Relaxed structures: amorphous SiO2/HfO2 with an oxide layer of 75% Te and 25% Ti

Each slab has the added oxide between SiO2 below and HfO2 above. Learned potentials melted, quenched and relaxed it. DFT then relaxed only its middle, for up to 12 steps.

A slab (Hf24O112Si24Te6Ti2), relaxed in r2SCAN:
168
Lattice="10.5 0 0 0 10.5 0 0 0 30" pbc="T T F"
O 1.002 2.716 5.422
O 2.278 7.878 5.443
O 2.104 0.169 5.484
O 9.487 4.816 5.539
O 1.642 5.239 5.55
O 3.65 2.209 5.687
O 10.461 9.365 5.746
Si 2.14 1.703 6.036
Si 0.465 4.179 5.964
Si 1.547 9.244 6.025
O 4.192 6.049 6.129
Si 2.596 6.413 6.148
O 9.032 7.354 6.129
O 7.857 9.764 6.092
O 6.905 5.936 6.187
O 5.622 3.816 6.286
Si 8.516 5.862 6.4
O 6.033 1.217 6.458
Si 4.952 2.414 6.634
Si 9.152 8.893 6.558
Si 5.515 5.344 6.801
Si 6.982 0.121 7.161
O 0.287 3.91 7.554
O 1.738 9.137 7.629
O 2.01 1.713 7.672
O 2.138 6.531 7.703
O 8.753 5.523 7.964
O 6.092 9.52 7.99
O 8.085 0.843 8.144
O 4.447 2.524 8.185
O 9.304 9.105 8.193
O 5.449 5.414 8.437
Si 2.284 7.912 8.526
O 3.814 0.083 8.552
Si 3.244 1.565 8.715
Si 9.769 4.477 8.654
O 3.886 8.082 8.774
Si 4.805 9.402 8.961
Si 8.948 10.344 9.168
O 8.863 3.378 9.48
O 6.221 3.477 9.73
O 0.11 5.2 9.826
O 10.213 0.587 9.932
Si 5.516 4.909 9.934
O 1.612 7.924 9.969
O 2.91 1.89 10.231
Si 7.584 3.033 10.415
O 8.138 9.657 10.428
O 4.027 4.772 10.548
O 5.215 9.536 10.505
O 7.385 1.489 10.722
O 6.424 5.866 10.887
Si 0.254 5.395 11.427
Si 0.1 0.46 11.541
Si 1.212 8.046 11.525
Si 7.792 0.226 11.616
Si 2.885 1.679 11.831
O 1.727 4.921 11.835
O 0.041 6.973 11.75
O 0.665 9.5 11.84
O 7.487 3.691 11.909
Si 3.291 4.641 11.976
O 1.28 1.445 12.095
Si 5.054 9.806 12.084
O 3.868 0.443 12.29
O 9.641 4.68 12.326
Te 7.778 5.541 12.34
O 9.194 0.597 12.378
O 3.412 3.08 12.493
O 2.401 7.744 12.545
O 6.539 10.339 12.563
O 4.826 8.406 12.849
O 3.963 5.723 12.995
Si 3.717 7.32 13.384
O 6.815 5.136 13.928
Te 5.937 3.415 14.514
O 3.639 7.438 14.966
O 7.632 2.934 15.143
O 2.579 2.055 15.543
Te 0.55 1.488 15.706
O 5.219 4.59 15.808
O 5.548 1.602 15.995
O 9.181 0.87 16.197
O 1.414 7.504 16.415
O 4.068 9.851 16.548
Hf 7.467 1.568 16.693
O 9.431 6.645 16.727
Te 3.402 4.671 16.786
Hf 3.338 8.1 16.84
O 1.209 0.12 16.861
Hf 3.659 1.213 16.908
O 0.441 2.975 16.87
Te 8.386 5.011 17.048
O 4.135 6.289 17.501
O 4.187 3.189 17.661
O 7.404 3.276 17.808
Te 0.39 7.06 17.919
O 9.664 4.614 18.433
O 7.461 5.798 18.507
O 9.932 8.638 18.483
O 2.26 4.622 18.567
O 2.092 8.62 18.603
O 7.222 0.914 18.701
O 2.167 1.476 18.725
O 4.665 8.384 18.773
O 4.783 1.088 18.853
O 10.041 1.439 18.861
Hf 0.691 10.264 18.932
Hf 0.659 3.146 18.979
O 7.02 8.442 19.001
Hf 5.758 2.987 19.128
O 5.209 4.913 19.331
Ti 5.781 6.772 19.316
Ti 5.86 9.966 19.429
Hf 8.571 1.406 20.294
Hf 8.536 5.004 20.308
Hf 3.159 8.316 20.337
Hf 8.573 8.375 20.303
Hf 3.3 1.313 20.391
Hf 3.324 4.913 20.372
O 9.589 6.647 20.386
O 9.646 3.256 20.494
O 9.63 10.116 20.463
O 4.352 3.013 20.616
O 4.473 6.744 20.632
O 7.112 3.08 20.662
O 1.845 3.171 20.743
O 4.445 10.018 20.685
O 1.848 10.158 20.704
O 2.022 6.599 20.76
O 7.042 6.601 20.791
O 7.081 10.166 20.831
O 2.994 1.385 22.437
O 8.241 1.38 22.425
O 2.997 4.882 22.443
O 8.244 4.887 22.427
O 2.994 8.377 22.436
O 8.243 8.379 22.431
O 0.47 1.383 22.626
O 5.715 1.373 22.625
O 0.471 4.88 22.631
O 5.72 4.876 22.634
O 0.469 8.381 22.625
O 5.718 8.373 22.631
Hf 1.588 3.131 22.925
Hf 6.831 3.125 22.909
Hf 1.589 6.63 22.922
Hf 6.837 6.626 22.919
Hf 1.586 10.13 22.916
Hf 6.832 10.126 22.914
Hf 4.25 1.372 24.021
Hf 9.497 1.38 24.01
Hf 4.253 4.873 24.027
Hf 9.498 4.88 24.014
Hf 4.25 8.372 24.022
Hf 9.501 8.38 24.013
O 0.146 3.129 24.446
O 2.958 3.125 24.4
O 5.402 3.12 24.444
O 8.206 3.132 24.376
O 0.148 6.632 24.44
O 2.958 6.632 24.399
O 5.402 6.622 24.449
O 8.208 6.631 24.392
O 0.147 10.13 24.439
O 2.959 10.129 24.388
O 5.401 10.122 24.447
O 8.206 10.136 24.383

A slab (Hf24O112Si24Te6Ti2), relaxed in r2SCAN:
168
Lattice="10.5 0 0 0 10.5 0 0 0 30" pbc="T T F"
O 3.56 4.599 5.305
O 1.228 3.155 5.508
O 5.62 2.829 5.632
O 6.222 5.467 5.559
O 1.014 5.761 5.658
O 0.452 0.403 5.903
O 6.392 0.08 6.016
Si 5.069 4.354 5.952
Si 2.032 4.522 5.957
O 8.871 6.285 5.973
O 6.923 8.059 6.081
O 0.21 8.219 6.163
Si 7.275 6.494 6.314
Si 0.953 1.858 6.469
Si 10.4 6.647 6.459
Si 6.131 1.59 6.583
Si 10.399 9.663 6.835
Si 7.186 9.444 6.895
O 8.786 9.761 7.006
O 2.431 1.623 7.079
O 7.603 1.926 7.143
O 10.278 2.245 7.523
O 4.848 4.446 7.559
O 2.263 4.556 7.569
O 5.017 1.381 7.737
O 8.531 4.134 7.898
O 7.056 6.276 7.906
Si 8.781 2.547 8.03
O 0.083 6.417 8.069
Si 3.51 1.493 8.271
O 0.661 9.747 8.281
O 6.623 9.384 8.43
Si 3.548 4.322 8.528
Si 7.683 5.137 8.837
O 3.064 0.186 9.08
O 3.448 2.837 9.175
Si 1.598 10.147 9.538
O 8.58 2.214 9.606
Si 10.246 6.29 9.626
O 6.589 4.532 9.849
O 3.691 5.337 9.758
O 8.781 5.714 9.856
Si 6.989 9.316 10.007
O 0.533 0.628 10.315
O 10.226 7.741 10.31
O 8.455 9.988 10.294
O 0.817 5.388 10.435
O 6.967 7.805 10.579
O 1.939 8.963 10.594
O 5.787 9.938 10.908
Si 9.733 0.089 11.143
Si 8.049 2.218 11.145
O 6.496 1.769 11.227
Si 4.051 5.347 11.342
Si 6.706 4.551 11.492
Si 0.722 8.31 11.453
O 4.672 6.825 11.628
O 7.968 3.638 11.893
O 5.142 4.245 11.858
Si 6.209 7.259 11.911
O 9.111 1.32 11.973
Si 1.199 5.536 12.012
Si 5.773 0.573 12.068
O 2.723 5.045 12.192
O 7.057 5.928 12.247
O 10.319 9.461 12.165
O 1.185 7.127 12.421
O 4.299 0.796 12.637
O 0.155 4.738 12.907
O 6.247 8.196 13.23
O 6.804 0.312 13.326
Te 7.646 9.25 14.06
Te 3.23 1.436 14.206
O 2.02 10.452 14.244
Si 0.277 4.41 14.515
O 9.749 3.158 14.739
O 1.806 4.028 14.777
O 10.392 5.748 15.335
O 4.341 0.898 15.583
O 9.666 0.563 15.736
Te 3.269 5.154 15.699
O 7.047 9.307 15.732
Te 8.593 2.12 15.843
Ti 1.057 0.18 15.89
O 4.025 3.51 16.05
O 1.872 1.7 16.22
O 4.981 5.848 16.605
O 2.007 5.283 17.176
Te 0.236 6.523 17.157
Te 6.319 7.033 17.249
O 1.536 9.594 17.161
Hf 3.632 1.917 17.39
O 8.993 2.84 17.453
O 9.143 5.68 17.649
O 5.103 8.352 17.683
O 4.863 0.971 18.564
O 2.391 1.226 18.829
O 3.764 3.443 18.848
O 6.526 5.973 18.869
O 0.744 6.125 19.008
O 7.336 8.415 19.009
O 10.394 8.512 19.058
O 7.273 0.474 19.179
O 6.909 3.488 19.225
Hf 8.839 4.218 19.159
O 10.392 0.573 19.259
O 0.274 3.57 19.264
Hf 5.548 9.66 19.255
Hf 1.595 9.809 19.277
Hf 2.078 4.583 19.54
O 3.759 5.88 19.52
O 3.532 9.188 19.517
Ti 5.303 4.457 19.721
Hf 8.843 9.738 19.676
Hf 3.608 1.663 20.536
Hf 7.043 1.857 20.646
Hf 7.146 7.055 20.64
Hf 0.259 1.982 20.654
O 8.861 2.873 20.717
O 8.852 5.665 20.698
Hf 0.07 7.148 20.683
Hf 3.527 7.448 20.742
O 5.45 8.175 20.794
O 2.097 3.045 20.899
O 5.209 2.983 20.898
O 1.684 8.326 20.854
O 5.339 0.417 21.078
O 1.851 0.475 21.122
O 8.826 8.222 21.087
O 8.768 0.451 21.238
O 5.673 5.538 21.169
O 1.771 5.755 21.18
O 0.1 1.592 22.782
O 3.606 1.586 22.781
O 7.109 1.589 22.778
O 0.108 6.84 22.781
O 3.622 6.835 22.774
O 7.115 6.839 22.774
O 0.114 4.314 22.984
O 3.614 4.308 22.974
O 7.114 4.31 22.977
O 0.113 9.562 22.973
O 3.611 9.56 22.97
O 7.115 9.563 22.969
Hf 1.862 0.176 23.264
Hf 5.363 0.177 23.259
Hf 8.863 0.181 23.261
Hf 1.867 5.423 23.264
Hf 5.366 5.426 23.261
Hf 8.863 5.429 23.266
Hf 0.11 2.841 24.371
Hf 3.612 2.84 24.366
Hf 7.111 2.84 24.366
Hf 0.114 8.093 24.364
Hf 3.617 8.088 24.359
Hf 7.115 8.091 24.359
O 1.856 1.544 24.737
O 5.361 1.546 24.733
O 8.855 1.548 24.739
O 1.871 6.794 24.731
O 5.37 6.797 24.732
O 8.86 6.799 24.738
O 1.866 3.986 24.796
O 5.36 3.989 24.792
O 8.861 3.991 24.796
O 1.864 9.235 24.79
O 5.364 9.239 24.784
O 8.866 9.242 24.787

A slab (Hf24O112Si24Te6Ti2), relaxed in r2SCAN:
168
Lattice="10.5 0 0 0 10.5 0 0 0 30" pbc="T T F"
O 8.038 7.598 5.369
O 9.515 9.741 5.391
O 1.297 8.131 5.454
O 1.598 0.231 5.619
O 1.614 5.299 5.572
O 8.597 4.931 5.754
O 6.602 9.758 5.848
O 2.584 2.646 5.868
Si 8.099 9.102 5.999
Si 0.568 9.525 5.952
O 4.185 0.449 6.329
Si 8.619 6.443 6.333
Si 1.216 6.733 6.295
O 0.085 3.268 6.366
Si 1.607 3.85 6.376
Si 2.69 1.112 6.451
O 10.165 6.702 6.734
Si 9.147 3.828 6.83
O 7.977 2.748 6.996
Si 5.559 10.349 6.987
O 2.138 6.81 7.63
O 8.351 9.051 7.61
O 0.426 9.484 7.578
O 6.371 1.012 7.735
O 7.773 6.522 7.705
O 2.039 4.202 7.895
O 2.243 1.185 8.021
O 9.152 0.88 8.196
Si 7.746 1.691 8.191
O 5.19 9.317 8.219
O 9.245 4.48 8.338
Si 9.56 9.828 8.366
Si 2.451 5.575 8.643
Si 8.066 5.465 8.886
O 4.051 5.562 8.888
O 6.657 4.666 8.965
Si 2.619 1.347 9.588
Si 4.529 9.538 9.695
O 7.642 2.115 9.761
Si 5.353 5.214 9.79
O 4.046 0.591 9.852
O 1.494 5.723 9.894
O 9.64 9.279 9.864
O 3.181 8.671 10.051
O 2.787 2.825 10.255
O 8.546 6.077 10.272
O 1.363 0.712 10.376
O 5.835 6.567 10.53
O 4.887 4.173 10.931
O 5.588 9.107 10.879
Si 8.192 1.687 11.235
O 9.801 1.961 11.446
Si 9.194 9.425 11.41
O 8.006 0.059 11.474
Si 3.477 3.623 11.497
Si 1.409 5.862 11.483
Si 2.779 8.427 11.64
Si 5.482 7.663 11.657
Si 0.558 0.962 11.759
Si 9.032 6.331 11.778
O 1.526 7.44 11.822
O 10.431 5.553 12.004
O 8.944 7.947 11.998
O 2.506 4.811 12.056
O 3.984 7.511 12.218
O 7.351 2.594 12.266
O 10.412 10.065 12.256
O 2.595 9.787 12.449
O 3.874 2.682 12.757
O 1.519 1.589 12.931
O 8.148 5.633 12.912
O 6.339 7.431 12.995
Te 3.265 0.937 13.49
O 5.896 4.789 13.774
Si 6.899 6.125 13.801
Te 6.479 2.947 13.989
O 8.12 3.375 14.745
O 2.847 1.49 15.267
O 7.265 6.561 15.284
O 0.218 0.357 15.67
Te 10.35 2.144 15.725
Te 9.682 7.501 16.073
O 6.013 3.06 16.213
O 2.706 9.158 16.329
Te 4.021 4.662 16.643
O 2.64 6.013 16.711
O 8.213 8.377 16.83
Te 7.625 3.844 16.926
Ti 6.498 7.524 16.91
O 5.505 8.913 16.89
Hf 2.281 0.441 16.959
O 8.803 2.241 16.976
O 5.394 5.837 17.017
O 9.966 5.92 17.044
O 0.358 8.547 17.132
O 0.949 2.229 17.27
Ti 2.318 7.702 17.374
O 3.849 0.617 18.338
O 3.897 3.75 18.314
O 6.699 3.46 18.63
O 3.655 7.875 18.564
O 1.37 0.075 18.755
O 9.123 4.029 18.837
O 6.503 7.619 18.8
O 6.36 0.483 18.948
O 9.34 0.453 18.993
O 1.297 7.32 18.976
Hf 5.211 9.244 19.027
Hf 5.143 2.148 19.116
O 1.131 4.039 19.088
O 9.227 7.44 19.101
Hf 10.281 2.321 19.204
Hf 10.328 5.699 19.242
Hf 10.295 9.162 19.282
Hf 2.492 0.44 20.426
Hf 7.802 0.455 20.436
O 3.599 2.235 20.442
Hf 2.574 4.1 20.43
O 3.649 5.723 20.402
Hf 7.666 4.044 20.461
Hf 2.666 7.413 20.477
Hf 7.697 7.385 20.469
O 3.718 9.337 20.524
O 8.811 2.272 20.647
O 8.948 5.636 20.736
O 8.843 9.223 20.738
O 1.033 2.024 20.792
O 6.336 9.169 20.828
O 6.247 2.274 20.854
O 6.457 5.675 20.893
O 1.148 5.77 20.93
O 1.111 9.213 20.876
O 2.242 0.454 22.533
O 7.492 0.454 22.538
O 2.24 3.954 22.535
O 7.492 3.954 22.539
O 2.242 7.454 22.532
O 7.494 7.453 22.538
O 4.964 0.454 22.73
O 10.213 0.454 22.726
O 4.962 3.952 22.729
O 10.212 3.955 22.73
O 4.966 7.453 22.729
O 10.213 7.455 22.729
Hf 0.828 2.205 23.017
Hf 6.079 2.204 23.022
Hf 0.827 5.706 23.016
Hf 6.079 5.702 23.02
Hf 0.829 9.204 23.014
Hf 6.08 9.204 23.019
Hf 3.492 0.452 24.119
Hf 8.745 0.453 24.121
Hf 3.491 3.952 24.12
Hf 8.742 3.953 24.124
Hf 3.492 7.453 24.117
Hf 8.743 7.454 24.122
O 2.197 2.206 24.492
O 4.639 2.203 24.547
O 7.448 2.206 24.497
O 9.89 2.202 24.543
O 2.196 5.708 24.491
O 4.637 5.702 24.542
O 7.446 5.705 24.496
O 9.889 5.704 24.544
O 2.197 9.207 24.489
O 4.639 9.202 24.542
O 7.448 9.206 24.495
O 9.89 9.204 24.542

A slab (Hf24O112Si24Te6Ti2), relaxed in r2SCAN:
168
Lattice="10.5 0 0 0 10.5 0 0 0 30" pbc="T T F"
O 3.55 8.438 5.327
O 6.117 7.909 5.389
O 0.806 8.001 5.521
O 8.722 7.001 5.56
O 2.307 5.9 5.768
Si 2.321 7.546 5.949
O 5.354 0.035 5.986
O 6.654 5.325 6.029
Si 4.986 8.916 6.014
Si 7.18 6.887 6.119
O 6.625 2.439 6.391
Si 10.06 7.42 6.426
Si 6.469 0.862 6.911
O 7.717 10.283 6.855
O 0.992 3.598 6.962
Si 6.401 3.985 6.972
Si 1.484 5.181 7.017
O 0.138 6.085 7.186
O 4.889 4.062 7.542
O 9.618 8.591 7.477
O 7.299 7.582 7.605
O 2.421 7.739 7.564
O 4.834 8.659 7.62
Si 8.091 9.01 7.842
O 7.447 4.266 8.171
O 2.571 5.163 8.243
Si 1.266 2.675 8.297
O 0.709 1.144 8.409
Si 3.432 8.661 8.414
O 2.777 10.134 8.407
O 6.251 1.048 8.536
O 2.889 2.609 8.488
Si 3.678 4.028 8.608
O 7.847 9.565 9.342
Si 1.547 0.148 9.386
O 0.559 3.48 9.533
Si 7.788 4.96 9.589
O 9.13 5.886 9.568
Si 6.867 0.278 9.841
O 3.388 8.118 9.923
O 4.426 3.969 10.024
O 0.47 9.564 9.988
O 1.366 6.471 10.12
O 6.453 5.703 10.161
O 8.079 3.784 10.626
Si 10.333 6.228 10.626
O 2.015 0.943 10.713
O 5.647 10.153 10.679
O 7.679 1.272 10.807
Si 2.734 6.976 10.883
Si 5.193 5.041 10.963
Si 0.501 3.503 11.154
O 4.022 6.084 11.21
O 9.853 7.589 11.343
Si 10.323 9.129 11.409
Si 8.337 2.524 11.566
O 10.466 4.959 11.645
O 9.957 2.376 11.701
O 2.001 3.278 11.739
O 4.291 1.656 11.773
Si 2.683 1.807 11.917
Si 4.861 0.134 12.004
O 3.54 9.716 12.189
O 9.049 9.881 12.206
O 5.669 4.379 12.345
O 2.248 7.287 12.391
O 0.842 9.392 12.654
O 7.704 2.857 13.024
O 5.76 0.033 13.327
Ti 2.659 8.742 13.408
O 2.378 1.452 13.466
Si 6.649 3.986 13.572
Te 9.671 9.658 14.036
O 7.354 5.317 14.177
O 6.784 8.135 14.17
O 0.019 0.856 14.325
O 4.175 8.41 14.405
Si 1.639 0.778 14.733
O 8.175 0.12 14.823
O 5.824 3.24 14.791
O 1.955 9.708 14.884
Te 5.64 9.448 14.972
Te 1.016 4.681 15.129
O 4.902 5.781 15.252
O 0.815 6.554 15.26
Ti 6.685 6.662 15.303
O 1.942 1.548 16.089
Te 8.615 1.556 16.118
O 9.886 4.59 16.097
Te 4.956 4.212 16.25
O 8.151 7.303 16.356
O 2.14 4.452 16.574
O 5.796 7.946 16.577
Hf 9.899 6.523 16.862
O 7.086 0.91 16.965
O 6.573 4.883 17.004
O 9.985 0.735 17.064
O 0.295 8.39 17.255
Hf 1.395 1.27 18.023
Hf 6.986 8.022 18.194
O 0.43 2.985 18.361
Te 1.776 8.076 18.383
O 3.543 5.616 18.459
O 0.684 6.095 18.477
O 8.611 6.063 18.517
O 2.938 2.555 18.627
O 5.788 2.701 18.613
O 2.481 9.937 18.574
O 8.243 9.605 18.674
O 8.272 2.7 18.752
Hf 1.916 4.389 18.809
O 5.685 9.492 18.856
Hf 6.967 0.921 19.013
Hf 7.052 4.417 19.015
O 6.157 6.583 19.273
O 0.251 0.818 19.752
O 0.578 8.205 19.912
Hf 4.372 2.65 20.128
Hf 9.791 2.698 20.077
Hf 4.434 6.054 20.144
Hf 4.13 9.869 20.134
Hf 9.786 6.149 20.173
Hf 9.557 9.671 20.173
O 5.521 0.937 20.409
O 0.442 4.431 20.376
O 5.623 4.371 20.423
O 3.477 7.927 20.511
O 8.34 0.899 20.622
O 3.079 4.387 20.618
O 8.418 4.511 20.602
O 3.069 0.972 20.69
O 8.572 7.861 20.655
O 4.312 2.681 22.281
O 9.561 2.679 22.279
O 4.313 6.17 22.28
O 9.561 6.176 22.279
O 4.315 9.671 22.275
O 9.567 9.673 22.279
O 1.782 2.674 22.47
O 7.032 2.676 22.474
O 1.783 6.173 22.471
O 7.033 6.174 22.476
O 1.787 9.674 22.478
O 7.038 9.672 22.468
Hf 2.899 0.925 22.76
Hf 8.15 0.926 22.756
Hf 2.902 4.425 22.762
Hf 8.151 4.425 22.762
Hf 2.902 7.923 22.758
Hf 8.153 7.923 22.761
Hf 0.313 2.674 23.864
Hf 5.564 2.674 23.866
Hf 0.315 6.173 23.865
Hf 5.564 6.172 23.867
Hf 0.314 9.673 23.867
Hf 5.567 9.671 23.859
O 4.267 0.926 24.231
O 9.515 0.928 24.232
O 4.268 4.431 24.24
O 9.519 4.431 24.237
O 4.271 7.924 24.23
O 9.521 7.926 24.237
O 1.458 0.925 24.289
O 6.709 0.921 24.281
O 1.462 4.421 24.288
O 6.712 4.421 24.291
O 1.464 7.921 24.287
O 6.714 7.926 24.288

A slab (Hf24O112Si24Te6Ti2), relaxed in r2SCAN:
168
Lattice="10.5 0 0 0 10.5 0 0 0 30" pbc="T T F"
O 10.174 3.996 5.333
O 0.719 6.55 5.401
O 10.313 9.225 5.494
O 7.575 3.194 5.635
O 9.475 1.37 5.725
O 2.319 4.42 5.712
O 6.128 1.006 5.811
Si 9.132 2.937 6.042
O 4.923 3.544 5.986
Si 0.816 5 5.966
Si 0.765 8.012 6.105
O 2.261 8.677 6.165
Si 6.217 2.586 6.312
O 4.152 6.164 6.254
Si 10.264 0.127 6.378
O 5.412 8.695 6.388
Si 3.755 4.588 6.485
O 3.888 0.28 6.565
O 1.303 0.606 6.594
Si 5.433 10.312 6.706
Si 2.505 10.096 6.967
Si 4.936 7.294 7.131
O 9.269 3.171 7.646
O 0.504 5.069 7.564
O 6.242 6.45 7.578
O 0.287 7.834 7.649
O 9.679 10.195 7.841
O 6.409 2.52 7.938
O 3.454 4.271 8.048
O 8.171 8.088 7.999
O 6.099 10.469 8.188
Si 9.75 4.507 8.431
O 4.032 7.667 8.435
Si 9.619 8.668 8.399
O 8.523 5.543 8.557
Si 7.463 6.754 8.57
O 2.544 9.824 8.559
Si 6.594 1.3 8.999
Si 3.316 8.743 9.455
Si 3.846 4.131 9.559
O 3.359 2.587 9.687
O 10.403 3.89 9.841
O 9.907 8.41 9.959
O 5.352 4.408 10.112
O 6.935 7.074 10.052
O 7.681 1.183 10.188
O 5.444 1.486 10.254
O 2.891 5.157 10.351
O 4.005 9.931 10.363
O 2.512 7.864 10.519
O 1.407 1.495 10.654
Te 3.397 1.209 10.975
Si 0.549 2.89 11.011
Si 6.566 1.35 11.612
Si 9.831 8.552 11.572
Si 5.666 4.342 11.733
Si 7.055 7.108 11.663
O 9.637 10.104 11.832
O 9.825 2.295 11.869
Si 2.711 4.913 11.942
O 1.52 3.809 12.009
O 6.331 2.935 12.104
O 8.58 7.583 12.069
Si 2.318 7.862 12.138
O 6.628 5.599 12.159
O 5.975 8.152 12.242
O 0.731 8.18 12.325
O 5.422 0.261 12.352
O 4.177 4.364 12.45
Si 9.288 0.963 12.614
O 7.694 0.989 12.743
O 2.483 6.332 12.681
O 3.463 8.844 12.792
Si 5.071 9.29 12.99
O 9.862 0.82 14.115
O 9.218 3.511 14.439
O 5.41 9.335 14.56
O 0.594 5.613 14.89
O 4.063 2.162 15.025
O 1.222 2.313 15.202
O 1.961 8.34 15.392
Te 6.101 2.126 15.54
Ti 9.793 1.837 15.595
Te 9.366 4.948 15.556
O 8.041 1.702 16.068
Te 1.665 6.615 16.167
Te 6.481 9.205 16.241
Te 2.697 2.412 16.317
O 2.727 0.494 16.603
Ti 1.459 9.744 16.585
O 5.637 0.481 16.673
O 5.774 3.528 16.703
O 5.398 7.789 16.74
O 0.007 0.375 16.767
O 10.108 3.814 16.845
O 0.083 7.366 16.843
O 1.489 9.193 18.305
O 6.702 9.34 18.338
O 1.29 2.238 18.54
O 1.322 5.66 18.465
O 4.022 2.159 18.597
O 4.041 5.695 18.576
O 6.542 5.664 18.56
O 6.519 2.15 18.737
O 9.297 5.702 18.732
O 9.301 2.178 18.772
Hf 5.421 3.928 18.841
Hf 5.299 7.351 18.82
O 4.17 9.197 18.755
O 9.451 9.184 18.768
Hf 0.003 0.534 18.953
Hf 5.344 0.476 18.966
Hf 0.027 3.943 18.965
Hf 0.003 7.382 18.962
Hf 2.674 2.212 20.121
Hf 2.704 5.673 20.1
Hf 7.95 9.196 20.148
Hf 7.885 2.183 20.208
Hf 7.864 5.702 20.157
Hf 2.746 9.188 20.155
O 1.53 0.388 20.282
O 1.535 7.481 20.27
O 6.755 7.521 20.251
O 6.75 0.346 20.432
O 1.523 3.966 20.374
O 6.764 3.961 20.396
O 4.06 3.935 20.529
O 9.277 0.442 20.628
O 4.038 0.485 20.609
O 9.279 3.949 20.617
O 4.045 7.389 20.579
O 9.259 7.425 20.633
O 2.891 2.197 22.275
O 8.142 2.2 22.28
O 2.883 5.683 22.278
O 8.133 5.684 22.28
O 2.89 9.187 22.277
O 8.142 9.187 22.278
O 0.165 2.189 22.47
O 5.416 2.193 22.472
O 0.159 5.686 22.474
O 5.408 5.692 22.479
O 0.166 9.184 22.466
O 5.412 9.188 22.473
Hf 4.301 0.442 22.761
Hf 9.552 0.436 22.76
Hf 4.295 3.94 22.765
Hf 9.542 3.936 22.765
Hf 4.295 7.439 22.765
Hf 9.547 7.435 22.762
Hf 1.633 2.188 23.858
Hf 6.884 2.192 23.862
Hf 1.628 5.684 23.861
Hf 6.879 5.689 23.865
Hf 1.632 9.184 23.857
Hf 6.882 9.189 23.859
O 2.923 0.44 24.226
O 8.175 0.441 24.226
O 2.919 3.938 24.236
O 8.169 3.94 24.241
O 2.92 7.437 24.233
O 8.172 7.437 24.231
O 0.484 0.434 24.285
O 5.735 0.44 24.288
O 0.478 3.936 24.291
O 5.728 3.94 24.294
O 0.481 7.437 24.29
O 5.731 7.444 24.295
